Relaxed structures from a DFT study of As on P's site at the In core of the 90° Shockley partial in InP (F-43m)

They can include metastable forms and reference structures, such as a clean host or a free molecule. Learned potentials proposed many of the starting structures, and made any amorphous part.

The host after the guest has left (288 In and 288 P atoms), relaxed in r2SCAN:
576
Lattice="20.4103 -20.5032 0.021 22.9027 20.5032 -0.0398 0 0 16.707" pbc="T T T"
P 25.876 -10.678 0.004
In 28.276 -9.832 0.004
P 21.132 -7.264 0.016
P 28.298 -7.275 0.015
In 16.31 -6.356 0.029
In 23.543 -6.407 0.013
In 30.695 -6.433 0.034
P 30.776 -3.866 0.019
P 37.686 -3.925 -0.002
P 23.69 -3.846 0.017
In 18.891 -2.971 0.042
In 26.095 -2.967 0.006
In 21.703 0.434 0.031
P 36.882 2.941 -0.015
P 22.061 2.98 0.018
P 14.968 3.064 0.02
In 17.35 3.872 0.039
In 24.48 3.855 0.005
P 17.426 6.422 0.029
P 24.595 6.411 0.004
P 31.887 6.358 0.033
In 12.657 7.25 -0.012
In 19.817 7.266 0.014
In 27.015 7.257 0.003
In 34.31 7.254 -0.017
P 12.644 9.793 -0.002
P 19.828 9.82 0.013
P 27.047 9.817 -0.01
In 15.038 10.629 0.045
In 22.222 10.681 -0.007
In 29.466 10.674 -0.002
P 22.162 13.239 -0.02
In 17.385 14.029 0
P 16.431 -3.796 0.065
P 19.273 -0.431 0.097
In 31.87 3.78 0.112
P 14.999 13.179 0.097
In 33.178 -3.084 0.292
In 14.451 0.569 0.373
P 33.933 -0.612 0.899
In 11.869 0.576 1.527
P 36.007 -0.624 1.735
P 12.662 -3.612 1.997
P 7.06 -0.47 1.999
P 30.05 -0.501 2.015
In 4.663 0.414 2.016
In 25.385 0.44 2.004
In 40.85 0.452 2.022
P 4.404 2.97 2.036
P 11.456 3.083 1.986
In 6.799 3.828 2.017
In 9.073 7.258 2.04
P 20.826 16.645 2.049
In 23.212 17.513 2.03
P 22.846 20.062 2.016
P 17.626 -17.501 2.074
In 20.039 -16.646 2.073
P 19.915 -14.092 2.08
P 27.099 -14.117 2.067
In 15.03 -13.252 2.087
In 22.323 -13.244 2.079
P 15.031 -10.671 2.088
P 22.285 -10.687 2.089
P 29.447 -10.699 2.087
In 31.852 -9.899 2.098
In 10.214 -9.769 2.097
In 17.46 -9.814 2.093
In 24.687 -9.833 2.092
P 31.837 -7.36 2.104
P 24.718 -7.276 2.099
P 10.218 -7.187 2.079
P 17.509 -7.248 2.11
In 19.939 -6.403 2.106
In 27.116 -6.429 2.098
In 12.636 -6.219 2.053
P 5.147 -3.866 2.062
P 27.222 -3.87 2.092
P 20.09 -3.844 2.121
In 36.509 -3.138 2.102
In 7.561 -2.992 2.056
In 22.516 -2.974 2.1
In 29.617 -3.042 2.104
In 15.216 -2.866 2.141
P 22.946 -0.435 2.077
P 18.491 2.976 2.129
P 25.71 2.987 2.076
In 35.548 3.726 2.073
In 20.887 3.841 2.11
In 28.164 3.819 2.078
In 13.821 3.961 2.091
P 35.51 6.323 2.06
P 20.997 6.401 2.103
P 28.243 6.385 2.083
P 13.845 6.494 2.1
In 30.677 7.233 2.125
In 16.251 7.273 2.117
In 23.396 7.266 2.093
P 16.243 9.818 2.129
P 23.42 9.825 2.085
P 30.702 9.812 2.086
In 18.634 10.667 2.103
In 25.829 10.675 2.076
P 18.578 13.22 2.098
P 25.776 13.233 2.057
In 20.963 14.088 2.073
In 28.189 14.083 2.051
In 34.217 -6.537 2.231
In 18.138 0.425 2.227
P 33.037 2.885 2.25
P 34.16 -3.997 2.414
P 15.71 -0.362 2.4
In 32.353 0.417 2.653
P 10.722 -0.363 3.696
P 39.564 -0.432 4.04
In 8.314 0.423 4.015
In 28.829 0.427 4.047
In 37.085 0.433 3.984
P 13.848 -7.155 4.141
P 8.865 -3.806 4.145
In 11.28 -2.845 4.058
P 3.547 -0.457 4.13
P 26.445 -0.442 4.144
In 1.142 0.432 4.128
P 7.976 2.975 4.102
P 36.853 2.977 4.142
In 39.292 3.849 4.116
In 10.332 3.902 4.102
P 10.266 6.451 4.13
P 29.438 13.245 4.141
In 24.568 14.091 4.148
P 24.421 16.646 4.124
In 19.632 17.531 4.126
P 21.238 -17.519 4.157
In 23.641 -16.667 4.151
P 16.276 -14.094 4.169
P 23.514 -14.113 4.165
In 25.914 -13.27 4.158
In 18.699 -13.24 4.167
P 11.418 -10.675 4.183
P 18.674 -10.681 4.176
P 25.858 -10.716 4.175
In 28.252 -9.881 4.177
In 21.09 -9.83 4.177
In 13.824 -9.744 4.163
P 21.134 -7.272 4.189
P 28.244 -7.338 4.187
In 30.654 -6.594 4.199
In 8.951 -6.364 4.169
In 16.305 -6.355 4.195
In 23.54 -6.408 4.185
P 30.635 -4.07 4.177
P 23.68 -3.85 4.188
P 37.697 -3.898 4.205
P 16.427 -3.797 4.214
In 3.922 -3.003 4.155
In 18.896 -2.967 4.208
In 26.085 -2.989 4.177
In 21.802 0.433 4.194
P 29.36 2.946 4.19
P 22.09 2.984 4.188
P 14.974 3.078 4.185
In 24.505 3.847 4.17
In 17.356 3.881 4.216
P 17.431 6.434 4.208
P 24.609 6.408 4.174
P 31.881 6.352 4.239
In 34.311 7.242 4.155
In 12.652 7.299 4.183
In 19.824 7.271 4.192
In 27.026 7.258 4.169
P 12.635 9.838 4.186
P 19.833 9.824 4.188
P 27.053 9.821 4.162
In 15.046 10.62 4.224
In 22.226 10.684 4.175
In 29.472 10.681 4.167
P 22.167 13.24 4.162
In 17.388 14.049 4.193
P 19.381 -0.441 4.265
In 31.852 3.774 4.332
P 15.02 13.161 4.273
In 32.921 -3.124 4.494
In 14.534 0.563 4.551
P 32.25 -0.634 5.132
In 11.953 0.547 5.761
P 30.173 -0.631 5.959
P 36.119 -0.496 6.129
P 7.178 -0.434 6.147
In 40.821 0.442 6.129
P 17.607 -17.508 6.246
In 20.03 -16.657 6.245
P 27.109 -14.11 6.242
P 15.047 -10.638 6.245
In 12.649 -6.22 6.221
P 5.175 -3.851 6.245
P 12.686 -3.613 6.16
In 29.576 -3.125 6.249
In 7.59 -2.971 6.235
In 4.756 0.418 6.191
P 4.425 2.969 6.209
P 11.485 3.061 6.182
In 6.814 3.834 6.196
P 35.558 6.411 6.245
In 9.082 7.266 6.224
P 25.791 13.242 6.237
In 20.97 14.103 6.248
In 28.205 14.096 6.231
P 20.829 16.662 6.219
In 23.218 17.526 6.212
P 22.852 20.076 6.165
P 19.905 -14.1 6.257
In 22.317 -13.253 6.253
In 15.071 -13.207 6.257
P 22.277 -10.694 6.267
P 29.451 -10.689 6.268
In 31.851 -9.873 6.303
In 10.22 -9.766 6.274
In 17.477 -9.804 6.263
In 24.678 -9.838 6.259
P 24.703 -7.283 6.275
P 31.838 -7.333 6.312
P 10.227 -7.181 6.256
P 17.522 -7.246 6.269
In 27.103 -6.453 6.276
In 19.947 -6.401 6.277
P 27.184 -3.898 6.277
P 20.1 -3.846 6.285
In 22.524 -2.975 6.281
In 36.5 -3.044 6.277
In 15.245 -2.873 6.306
P 22.959 -0.438 6.288
In 25.364 0.458 6.264
P 18.521 2.988 6.297
P 25.696 3.002 6.27
In 20.915 3.849 6.281
In 28.133 3.853 6.254
In 35.641 3.851 6.272
In 13.842 3.971 6.262
P 21.013 6.41 6.278
P 28.236 6.412 6.267
P 13.852 6.503 6.272
In 16.257 7.284 6.297
In 23.413 7.271 6.265
In 30.667 7.264 6.306
P 16.248 9.828 6.315
P 23.433 9.831 6.262
P 30.702 9.835 6.264
In 18.642 10.666 6.278
In 25.842 10.681 6.253
P 18.592 13.216 6.272
In 34.23 -6.526 6.378
In 18.235 0.432 6.373
P 33.222 2.945 6.431
P 34.184 -3.981 6.492
P 15.825 -0.379 6.534
In 33.842 0.469 6.82
P 10.757 -0.392 7.918
In 11.304 -2.881 8.23
In 8.353 0.439 8.234
In 29.127 0.435 8.205
In 37.358 0.411 8.161
P 21.243 -17.518 8.326
In 23.646 -16.666 8.318
P 16.28 -14.079 8.349
P 23.523 -14.107 8.335
In 18.704 -13.23 8.349
In 25.913 -13.226 8.315
P 25.877 -10.672 8.343
In 13.834 -9.765 8.333
P 13.87 -7.188 8.293
In 8.96 -6.354 8.347
P 8.877 -3.795 8.331
In 3.958 -2.977 8.342
P 3.612 -0.428 8.311
P 26.642 -0.434 8.282
P 39.745 -0.446 8.259
In 1.165 0.432 8.296
P 36.882 2.944 8.339
P 7.973 2.988 8.287
P 29.395 2.976 8.321
In 10.336 3.895 8.281
In 39.297 3.864 8.309
P 10.272 6.444 8.308
In 34.31 7.257 8.339
P 27.058 9.833 8.346
P 22.181 13.26 8.338
P 29.447 13.257 8.324
In 24.585 14.111 8.327
P 24.45 16.669 8.301
In 19.634 17.502 8.315
P 11.418 -10.664 8.367
P 18.672 -10.669 8.357
In 21.089 -9.821 8.357
In 28.276 -9.823 8.351
P 21.13 -7.261 8.372
P 28.297 -7.268 8.366
In 16.321 -6.38 8.36
In 23.541 -6.402 8.367
In 30.695 -6.43 8.389
P 30.773 -3.863 8.374
P 37.688 -3.92 8.353
P 16.465 -3.829 8.361
P 23.688 -3.839 8.373
In 18.918 -2.978 8.378
In 26.095 -2.962 8.36
P 19.429 -0.456 8.425
In 21.815 0.443 8.38
P 22.095 2.994 8.375
P 15.023 3.13 8.353
In 17.397 3.913 8.38
In 24.505 3.869 8.361
P 24.61 6.425 8.36
P 31.887 6.361 8.391
P 17.457 6.458 8.381
In 12.661 7.282 8.363
In 19.845 7.293 8.368
In 27.028 7.271 8.358
P 12.646 9.819 8.362
P 19.845 9.844 8.368
In 15.043 10.642 8.404
In 22.24 10.701 8.351
In 29.477 10.692 8.352
In 17.388 14.036 8.356
In 31.87 3.782 8.469
P 15.002 13.189 8.454
In 33.175 -3.083 8.646
In 14.653 0.599 8.61
P 33.927 -0.611 9.252
In 12.136 0.583 9.823
P 36.001 -0.622 10.088
P 12.757 -3.71 10.272
In 6.771 3.895 10.347
P 22.866 20.069 10.335
P 17.635 -17.495 10.424
In 20.051 -16.643 10.419
P 19.919 -14.088 10.431
P 27.092 -14.062 10.4
In 15.03 -13.246 10.437
In 22.329 -13.243 10.425
P 15.028 -10.664 10.431
P 22.285 -10.685 10.44
P 29.448 -10.676 10.436
In 17.459 -9.811 10.448
In 24.688 -9.833 10.437
P 10.232 -7.171 10.437
In 12.672 -6.285 10.374
P 27.218 -3.865 10.448
P 5.233 -3.806 10.433
In 7.662 -2.905 10.447
In 15.283 -2.914 10.441
P 30.044 -0.497 10.375
P 7.316 -0.357 10.439
In 4.843 0.43 10.396
In 25.4 0.443 10.377
In 40.865 0.459 10.359
P 4.41 2.972 10.386
P 11.452 3.022 10.368
P 25.718 2.992 10.439
In 35.548 3.728 10.427
In 28.169 3.826 10.438
In 13.807 3.943 10.421
P 35.511 6.324 10.414
P 28.248 6.394 10.44
In 9.072 7.285 10.381
In 23.412 7.285 10.45
P 23.44 9.845 10.441
P 30.707 9.825 10.441
In 25.85 10.704 10.433
P 25.815 13.267 10.416
In 20.968 14.093 10.429
In 28.232 14.135 10.415
P 20.833 16.65 10.403
In 23.22 17.519 10.386
In 31.855 -9.887 10.463
In 10.215 -9.756 10.457
P 31.838 -7.35 10.462
P 24.715 -7.274 10.452
P 17.504 -7.245 10.465
In 19.934 -6.399 10.463
In 27.112 -6.425 10.451
P 20.085 -3.839 10.481
In 36.507 -3.134 10.456
In 22.514 -2.97 10.459
In 29.613 -3.039 10.46
P 22.966 -0.433 10.468
In 18.312 0.433 10.517
P 18.521 2.991 10.471
In 20.911 3.858 10.464
P 21.014 6.416 10.458
P 13.849 6.48 10.457
In 30.68 7.244 10.483
In 16.253 7.27 10.467
P 16.246 9.816 10.484
In 18.636 10.668 10.458
P 18.582 13.222 10.453
In 34.219 -6.532 10.587
P 15.945 -0.436 10.572
P 33.038 2.885 10.605
P 34.159 -3.992 10.768
In 32.349 0.418 11.008
P 12.353 -0.436 12.2
In 37.087 0.435 12.331
In 11.643 -2.89 12.435
P 3.556 -0.441 12.429
P 39.566 -0.43 12.372
In 1.148 0.437 12.449
In 28.827 0.428 12.412
In 10.275 3.949 12.444
P 21.237 -17.516 12.507
In 23.64 -16.664 12.501
P 16.276 -14.086 12.521
P 23.513 -14.11 12.514
In 25.908 -13.257 12.51
In 18.701 -13.235 12.519
P 11.421 -10.675 12.536
P 18.671 -10.673 12.534
P 25.854 -10.705 12.527
In 28.248 -9.873 12.529
In 13.832 -9.754 12.519
In 21.089 -9.827 12.531
P 21.128 -7.268 12.548
P 28.243 -7.331 12.54
P 13.853 -7.171 12.502
In 23.538 -6.411 12.542
In 9.027 -6.237 12.526
P 30.635 -4.066 12.532
P 23.673 -3.852 12.549
P 9.063 -3.632 12.515
In 3.938 -2.986 12.505
In 26.079 -2.99 12.536
P 26.443 -0.443 12.52
P 29.361 2.947 12.548
P 14.931 2.976 12.504
P 36.857 2.979 12.493
P 7.885 3.111 12.457
In 17.318 3.833 12.549
In 24.504 3.854 12.529
In 39.295 3.855 12.465
P 24.618 6.418 12.531
P 10.262 6.489 12.472
In 34.312 7.242 12.508
In 12.661 7.288 12.542
In 19.805 7.251 12.543
In 27.036 7.28 12.524
P 12.64 9.829 12.544
P 19.827 9.808 12.541
P 27.079 9.849 12.516
In 22.221 10.679 12.528
In 29.5 10.733 12.52
P 22.171 13.238 12.515
P 29.506 13.314 12.497
In 17.387 14.047 12.546
In 24.573 14.097 12.5
P 24.435 16.653 12.475
In 19.628 17.532 12.475
In 30.653 -6.589 12.556
In 16.303 -6.351 12.555
P 37.695 -3.899 12.556
P 16.419 -3.788 12.583
In 18.888 -2.956 12.567
In 14.726 0.406 12.631
In 21.786 0.435 12.577
In 8.381 0.59 12.608
P 22.087 2.986 12.55
P 17.411 6.393 12.555
P 31.883 6.353 12.593
In 15.048 10.617 12.579
P 15.02 13.157 12.627
P 19.352 -0.427 12.665
In 31.854 3.775 12.687
In 32.921 -3.122 12.849
P 32.253 -0.633 13.488
In 10.838 0.601 13.929
P 30.178 -0.632 14.316
P 36.127 -0.495 14.479
P 6.976 -0.44 14.507
In 40.808 0.441 14.465
P 11.429 3.039 14.507
P 22.832 20.072 14.48
P 17.603 -17.508 14.596
In 20.024 -16.655 14.594
P 19.905 -14.098 14.609
P 27.087 -14.074 14.614
In 22.318 -13.253 14.606
In 15.073 -13.202 14.614
P 22.277 -10.695 14.62
P 29.447 -10.679 14.62
P 15.045 -10.632 14.613
In 10.214 -9.768 14.621
In 17.473 -9.793 14.624
In 24.68 -9.845 14.621
P 24.704 -7.289 14.631
P 10.224 -7.184 14.612
P 17.51 -7.23 14.64
In 27.104 -6.458 14.633
In 19.94 -6.394 14.638
In 12.66 -6.292 14.616
P 5.188 -3.852 14.586
P 27.186 -3.903 14.632
P 12.725 -3.712 14.628
In 29.576 -3.125 14.605
In 22.51 -2.979 14.641
In 36.5 -3.044 14.628
In 7.6 -2.927 14.567
In 4.613 0.42 14.57
In 25.338 0.454 14.632
P 4.386 2.979 14.578
P 18.471 2.973 14.649
P 25.688 2.998 14.628
In 13.819 3.848 14.603
In 20.879 3.834 14.633
In 6.762 3.88 14.577
In 28.127 3.851 14.608
In 35.645 3.851 14.624
P 13.836 6.407 14.614
P 20.994 6.396 14.631
P 28.233 6.41 14.62
P 35.562 6.411 14.597
In 16.229 7.241 14.646
In 9.068 7.278 14.572
In 23.398 7.261 14.617
P 23.427 9.822 14.614
P 30.699 9.836 14.615
In 18.628 10.645 14.629
In 25.838 10.677 14.603
P 18.583 13.198 14.623
P 25.792 13.237 14.587
In 20.96 14.092 14.597
In 28.207 14.099 14.576
P 20.818 16.652 14.566
In 23.204 17.521 14.553
In 31.851 -9.876 14.655
P 31.839 -7.335 14.665
In 34.23 -6.527 14.73
P 20.081 -3.837 14.654
In 15.226 -2.896 14.692
P 22.924 -0.438 14.675
In 18.072 0.431 14.731
In 30.663 7.263 14.657
P 16.236 9.792 14.665
P 34.185 -3.982 14.844
P 33.226 2.944 14.783
P 15.596 -0.36 14.895
In 33.849 0.469 15.173
P 10.552 -0.415 16.282
In 37.364 0.408 16.515
In 11.246 -2.872 16.603
P 26.643 -0.44 16.632
P 39.752 -0.447 16.61
In 1.064 0.427 16.647
In 8.154 0.376 16.589
In 29.127 0.433 16.556
P 7.945 2.956 16.631
In 10.295 3.897 16.604
P 24.418 16.646 16.643
P 21.22 -17.519 16.685
In 23.622 -16.66 16.685
P 16.281 -14.081 16.704
P 23.514 -14.102 16.697
In 18.704 -13.232 16.702
In 25.909 -13.232 16.703
P 11.418 -10.667 16.714
P 18.672 -10.671 16.71
In 13.833 -9.764 16.711
In 21.09 -9.824 16.71
P 13.864 -7.185 16.707
In 8.94 -6.376 16.698
P 8.837 -3.823 16.67
In 3.923 -3.001 16.668
P 3.468 -0.464 16.657
P 29.395 2.973 16.672
In 39.295 3.862 16.663
P 10.254 6.443 16.652
P 29.429 13.235 16.673
In 24.564 14.09 16.671
In 19.632 17.499 16.665
